Monoclinic Ba2SnI6 from first principles

This crystal was built from Sr2SnI6 (C2/m; itself a constructed crystal) by replacing Sr by Ba.

How was it computed?
Our DFT code relaxed the cell in r2SCAN+rVV10, with our DFT code's soft PAW datasets, plane waves to 500 eV, Gaussian smearing of 0.02 eV. That geometry also served for the hybrid HSE06 (our DFT code). A copy was also relaxed with rVV10 (our DFT code).

Computing times, on virtual CPUs of a shared AMD EPYC server
Method | k-points | One run
r2SCAN+rVV10 (our DFT code) | 5×3×5 | 69 s on 2 CPUs
rVV10 (our DFT code) | 5×3×5 | 69 s on 1 CPU
MS2 (VASP) | 5×3×5 | not given
mTASK (VASP) | 5×3×5 | not given
HSE06 (our DFT code) | 3×2×3 | 51 s on 2 CPUs
DD-r2SCANH (VASP) | 3×2×3 | not given
One run is the wall time to compute the 9-atom cell from scratch, at fixed geometry with those k-points, plus any analysis of its bands, orbitals and charges, which differs between methods. One run of DD-r2SCANH (VASP) leaves out the run for its permittivity.

Spin-orbit coupling is left out of the properties listed below, though the crystal holds I. The formation energy's elemental references include the I2 molecule.

Where are the atoms?
{"space_group": "C2/m (No. 12)", "abc_angstrom": [19.171, 4.891, 8.814], "angles": [90, 90.14, 90], "sites": [["Ba", "4i", 0.3087, 0, 0.2719], ["Sn", "2a", 0, 0, 0], ["I", "4i", 0.1647, 0, 0.0058], ["I", "4i", 0.1527, 0, 0.4731], ["I", "4i", 0.4914, 0, 0.2387]]}

What is known of its stability?
At 0 K, r2SCAN+rVV10 finds it unstable, with imaginary vibration at the zone centre (down to 35i cm⁻¹), though rVV10 finds no imaginary vibration at the zone centre.

What does the calculation predict?
Band gap (eV): r2SCAN+rVV10 gives 2.42, HSE06 gives 2.85, rVV10 gives 2.13
Formation energy (eV/atom): r2SCAN+rVV10 gives −1.790, rVV10 gives −1.713
Volume per atom (Å³): r2SCAN+rVV10 gives 45.91, rVV10 gives 46.23
Bulk modulus (GPa): rVV10 gives 16
Harmonic-mean electron mass (m_e): rVV10 gives 0.686

In r2SCAN+rVV10 the gap is indirect; the valence edge is mainly I p and Sn s; the conduction edge is mainly Sn p. The hybrid DD-r2SCANH in the program VASP disagrees on the band gap, giving 3.58 eV.